Relaxed crystal structures

Ag2Se (Pnma), relaxed in r2SCAN+rVV10:
{"group": "Pnma", "cell": {"a": 7.081, "b": 4.862, "c": 6.947}, "sites": [["Ag", "4c", 0.0774, 0.25, 0.2015], ["Ag", "4c", 0.3913, 0.25, 0.9294], ["Se", "4c", 0.2838, 0.25, 0.5359]]}

Ag8Se (I4/mmm), relaxed in r2SCAN+rVV10:
{"group": "I4/mmm", "cell": {"a": 8.873, "c": 3.987}, "sites": [["Ag", "8h", 0.33, 0.33, 0], ["Ag", "8i", 0.3367, 0, 0], ["Se", "2a", 0, 0, 0]]}

Ag9GaSe6 (P213), relaxed in r2SCAN+rVV10:
{"group": "P2_13", "cell": {"a": 11.098}, "sites": [["Ag", "12b", 0.0166, 0.0224, 0.2168], ["Ag", "12b", 0.075, 0.8828, 0.6768], ["Ag", "12b", 0.0847, 0.6168, 0.7106], ["Ga", "4a", 0.7423, 0.7423, 0.7423], ["Se", "4a", 0.2207, 0.2207, 0.2207], ["Se", "4a", 0.619, 0.619, 0.619], ["Se", "4a", 0.9834, 0.9834, 0.9834], ["Se", "12b", 0.1132, 0.124, 0.6507]]}

AgSe2 (Pa-3), relaxed in r2SCAN+rVV10:
{"group": "Pa-3", "cell": {"a": 6.473}, "sites": [["Ag", "4a", 0, 0, 0], ["Se", "8c", 0.3969, 0.3969, 0.3969]]}
